Relaxed structures: P-62m SrP(10-10) on C2/c BiVO4(110)

2 cells of SrP(10-10) on 3 of BiVO4(110), with [1-21-3] along [1-1-2]; the film is strained by +4.9% and −4.8% in the plane and +0.5% along its normal. The learned potential PET-MAD placed the film on the substrate, for up to three pairs of terminations. DFT then relaxed up to 6 Å on each side of the interface, with the rest of the substrate held and the rest of the film rigid, and the same atoms of each slab alone.

The interface (24 Bi, 96 O, 48 P, 48 Sr and 24 V atoms), relaxed in r2SCAN+rVV10:
240
Lattice="-7.6648 6.323 0 -7.6664 -6.323 0 0 0 60.48" pbc="T T F"
O -9.778 -2.325 7.398
O -4.667 -2.325 7.398
O -7.222 3.998 7.398
Bi -6.342 -4.201 7.631
Bi -8.897 2.122 7.631
Bi -3.786 2.122 7.631
O -13.42 -0.037 7.811
O -8.31 -0.037 7.811
O -3.199 -0.037 7.811
O -8.209 -5.301 8.274
O -10.763 1.022 8.274
O -5.652 1.022 8.274
V -8.828 -1.511 8.474
V -3.718 -1.511 8.474
V -6.272 4.812 8.474
O -7.395 -2.547 8.769
O -9.949 3.776 8.769
O -4.839 3.776 8.769
O -5.26 -4.105 9.482
O -7.814 2.218 9.482
O -2.704 2.218 9.482
V -8.96 -5.154 9.773
V -11.514 1.169 9.773
V -6.404 1.169 9.773
O -9.644 -1.286 10.012
O -4.534 -1.286 10.012
O -7.088 5.037 10.012
O -12.183 -0.229 10.54
O -7.072 -0.229 10.54
O -1.962 -0.229 10.54
O -7.771 -4.564 10.808
O -10.325 1.76 10.808
O -5.215 1.76 10.808
Bi -11.449 -2.432 10.868
Bi -6.339 -2.432 10.868
Bi -8.893 3.891 10.868
Bi -14.027 0.146 12.118
Bi -8.916 0.146 12.118
Bi -3.806 0.146 12.118
O -10.191 -4.097 12.233
O -5.08 -4.097 12.233
O -7.635 2.226 12.233
O -8.228 -2.155 12.462
O -3.117 -2.155 12.462
O -5.672 4.168 12.462
O -10.783 -1.178 12.894
O -5.672 -1.178 12.894
O -8.227 5.145 12.894
V -8.941 -3.512 13.251
V -11.495 2.811 13.251
V -6.385 2.811 13.251
O -7.664 -4.643 13.542
O -10.218 1.681 13.542
O -5.108 1.681 13.542
O -12.773 0.281 14.138
O -7.663 0.281 14.138
O -2.552 0.281 14.138
V -11.496 -0.85 14.429
V -6.385 -0.85 14.429
V -1.275 -0.85 14.429
O -9.654 -3.183 14.786
O -4.543 -3.183 14.786
O -7.098 3.14 14.786
O -12.209 -2.207 15.218
O -7.099 -2.207 15.218
O -9.653 4.116 15.218
O -10.219 -0.305 15.461
O -5.108 -0.305 15.461
O -7.663 6.018 15.461
Bi -6.386 -4.543 15.593
Bi -8.941 1.78 15.593
Bi -3.83 1.78 15.593
Bi -8.941 -1.89 16.767
Bi -3.831 -1.89 16.767
Bi -6.385 4.433 16.767
O -12.774 0.195 16.898
O -7.663 0.195 16.898
O -2.553 0.195 16.898
O -8.229 -4.226 17.142
O -10.784 2.097 17.142
O -5.673 2.097 17.142
O -10.784 -3.249 17.574
O -5.674 -3.249 17.574
O -8.228 3.074 17.574
V -11.497 0.74 17.93
V -6.386 0.74 17.93
V -1.276 0.74 17.93
O -10.22 -0.391 18.221
O -5.109 -0.391 18.221
O -7.664 5.932 18.221
O -12.775 -1.79 18.818
O -7.664 -1.79 18.818
O -2.554 -1.79 18.818
V -11.498 -2.921 19.109
V -6.387 -2.921 19.109
V -8.941 3.402 19.109
O -12.21 1.069 19.466
O -7.099 1.069 19.466
O -1.989 1.069 19.466
O -7.059 -4.273 19.901
O -4.515 2.048 19.912
O -9.599 2.054 19.926
O -5.109 -2.359 20.131
O -10.244 -2.319 20.113
O -7.698 4.019 20.131
Bi -14.07 -0.319 20.199
Bi -8.972 -0.329 20.261
Bi -3.871 -0.304 20.278
Bi -6.449 2.233 21.387
Bi -8.935 -3.971 21.516
O -12.784 -1.813 21.575
O -2.563 -1.832 21.586
Bi -11.568 2.415 21.551
O -7.657 -1.854 21.682
O -10.742 0.088 21.787
O -0.535 0.066 21.799
O -5.638 0.08 21.899
O -3.032 1.082 22.4
V -11.472 -1.283 22.515
O -8.126 1.085 22.525
O -13.221 1.132 22.561
V -8.933 5.045 22.56
V -6.405 -1.307 22.746
O -10.256 -2.449 22.763
O -5.13 -2.442 22.912
O -7.565 3.939 22.863
O -5.385 2.422 23.399
O -7.944 -4.09 23.586
O -10.216 2.56 23.592
V -4.002 1.377 23.797
V -6.508 -4.931 23.976
V -8.882 1.491 24.017
O -12.08 -1.123 24.145
O -1.891 -0.98 24.095
O -7.093 -1.163 24.281
Bi -6.297 4.038 24.543
O -14.525 -0.117 24.698
O -4.553 0.027 24.672
O -9.647 0.164 24.72
Bi -9.236 -2.252 24.983
Bi -3.515 -2.223 25.035
O -3.313 2.297 25.031
O -7.827 2.264 25.163
O -5.663 -4.13 25.265
Sr -11.828 0.335 26.124
Sr -4.264 0.875 26.962
Sr -6.62 -2.928 27.237
P -9.693 -1.565 27.444
P -2.452 -1.428 27.43
P -10.429 2.646 27.356
Sr -7.61 3.417 27.462
P -9.367 -3.735 27.651
P -13.666 -0.675 29.262
P -6.097 1.666 29.438
P -6.068 -0.578 29.476
Sr -11.429 -2.645 29.579
Sr -8.936 0.469 29.589
Sr -1.138 0.475 29.624
P -6.04 -4.787 29.698
Sr -3.916 -2.625 29.757
Sr -7.209 -2.7 31.595
Sr -7.165 3.663 31.621
P -9.947 -3.844 31.895
P -9.895 -1.491 31.901
P -2.229 -1.491 31.901
P -9.946 2.479 31.895
Sr -12.359 0.485 32.117
Sr -4.693 0.485 32.117
Sr -8.527 0.485 34.009
Sr -0.861 0.485 34.009
P -6.114 -3.843 34.228
P -6.061 -1.489 34.221
P -6.113 2.48 34.228
P -6.06 4.834 34.221
Sr -11.016 -2.681 34.461
Sr -3.351 -2.681 34.461
Sr -7.56 -2.642 36.567
P -9.931 -0.643 36.568
P -2.265 -0.643 36.568
Sr -12.727 0.517 36.57
Sr -5.061 0.517 36.57
P -9.839 1.625 36.568
P -2.173 1.625 36.568
Sr -7.559 3.681 36.567
Sr -11.016 -2.679 38.671
Sr -3.351 -2.679 38.671
P -6.114 -3.844 38.906
P -6.062 -1.491 38.913
P -6.113 2.479 38.906
P -6.061 4.832 38.913
Sr -8.526 0.485 39.129
Sr -0.86 0.485 39.129
Sr -12.36 0.485 41.021
Sr -4.694 0.485 41.021
P -9.947 -3.843 41.24
P -9.894 -1.489 41.232
P -2.228 -1.489 41.232
P -9.946 2.48 41.24
Sr -7.184 -2.681 41.473
Sr -7.183 3.642 41.473
P -6.007 -4.698 43.58
Sr -11.392 -2.642 43.578
Sr -3.727 -2.642 43.578
P -13.763 -0.643 43.579
P -6.098 -0.643 43.579
Sr -8.894 0.517 43.581
Sr -1.228 0.517 43.581
P -6.006 1.625 43.58
Sr -7.183 -2.679 45.683
Sr -7.183 3.644 45.683
P -9.947 -3.844 45.918
P -9.895 -1.491 45.925
P -2.229 -1.491 45.925
P -9.946 2.479 45.918
Sr -12.359 0.485 46.14
Sr -4.693 0.485 46.14
Sr -8.527 0.485 48.032
Sr -0.861 0.485 48.032
P -6.061 -1.489 48.244
P -6.06 4.834 48.244
P -6.114 -3.843 48.252
P -6.113 2.48 48.252
Sr -11.016 -2.681 48.485
Sr -3.351 -2.681 48.485
Sr -7.592 -2.662 50.538
Sr -7.591 3.661 50.538
Sr -12.744 0.495 50.626
Sr -5.079 0.495 50.626
P -9.9 -0.644 50.666
P -2.234 -0.644 50.666
P -9.898 1.629 50.665
P -2.232 1.629 50.665
Sr -11.161 -2.668 52.654
Sr -3.496 -2.668 52.654
P -6.131 -3.789 52.87
P -6.13 -1.535 52.871
P -6.13 2.534 52.87
P -6.129 4.788 52.871
Sr -8.197 -5.826 53.014
Sr -8.196 0.497 53.014

The strained slab of P-62m SrP(10-10) alone (48 P and 48 Sr atoms), relaxed in r2SCAN+rVV10:
96
Lattice="-7.6648 6.323 0 -7.6664 -6.323 0 0 0 40.32" pbc="T T F"
Sr -12.113 0.458 7.237
Sr -4.447 0.458 7.237
P -10.041 -3.839 7.345
P -10.034 -1.564 7.346
P -2.369 -1.563 7.346
P -10.041 2.484 7.344
Sr -7.422 -2.707 7.63
Sr -7.423 3.616 7.63
P -6.136 -4.74 9.576
P -13.8 -0.674 9.576
P -6.134 -0.673 9.577
Sr -8.987 0.455 9.592
Sr -1.321 0.455 9.592
P -6.136 1.583 9.576
Sr -11.486 -2.7 9.676
Sr -3.821 -2.7 9.676
Sr -7.262 -2.716 11.747
Sr -7.261 3.607 11.747
P -10.016 -3.882 11.982
P -9.964 -1.529 11.988
P -2.299 -1.529 11.988
P -10.015 2.441 11.982
Sr -12.428 0.447 12.204
Sr -4.763 0.447 12.204
Sr -8.596 0.447 14.096
Sr -0.931 0.447 14.096
P -6.184 -3.881 14.315
P -6.131 -1.527 14.308
P -6.183 2.443 14.315
P -6.13 4.796 14.308
Sr -11.086 -2.719 14.548
Sr -3.42 -2.719 14.548
Sr -7.629 -2.68 16.654
P -10 -0.68 16.655
P -2.335 -0.68 16.655
Sr -12.796 0.479 16.657
Sr -5.131 0.479 16.657
P -9.908 1.587 16.655
P -2.243 1.587 16.655
Sr -7.628 3.643 16.654
Sr -11.086 -2.717 18.758
Sr -3.42 -2.717 18.758
P -6.183 -3.882 18.993
P -6.132 -1.529 19
P -6.183 2.441 18.993
P -6.131 4.794 19
Sr -8.595 0.447 19.215
Sr -0.93 0.447 19.215
Sr -12.429 0.447 21.108
Sr -4.764 0.447 21.108
P -10.016 -3.881 21.327
P -9.964 -1.527 21.319
P -2.298 -1.527 21.319
P -10.016 2.443 21.327
Sr -7.253 -2.719 21.56
Sr -7.252 3.604 21.56
P -6.077 -4.736 23.667
Sr -11.462 -2.68 23.665
Sr -3.796 -2.68 23.665
P -13.833 -0.68 23.666
P -6.167 -0.68 23.666
Sr -8.963 0.479 23.668
Sr -1.298 0.479 23.668
P -6.076 1.587 23.667
Sr -7.253 -2.717 25.77
Sr -7.252 3.606 25.77
P -10.016 -3.882 26.005
P -9.964 -1.529 26.012
P -2.299 -1.529 26.012
P -10.015 2.441 26.005
Sr -12.428 0.447 26.227
Sr -4.763 0.447 26.227
Sr -8.596 0.447 28.119
Sr -0.931 0.447 28.119
P -6.184 -3.881 28.339
P -6.131 -1.527 28.331
P -6.183 2.443 28.339
P -6.13 4.796 28.331
Sr -11.086 -2.719 28.572
Sr -3.42 -2.719 28.572
Sr -7.662 -2.7 30.625
Sr -7.661 3.623 30.625
Sr -12.814 0.457 30.713
Sr -5.148 0.457 30.713
P -9.97 -0.682 30.753
P -2.304 -0.682 30.753
P -9.968 1.591 30.752
P -2.302 1.591 30.752
Sr -11.231 -2.706 32.741
Sr -3.565 -2.706 32.741
P -6.201 -3.827 32.957
P -6.2 -1.573 32.958
P -6.2 2.496 32.957
P -6.199 4.75 32.958
Sr -8.266 0.459 33.101
Sr -0.6 0.459 33.101
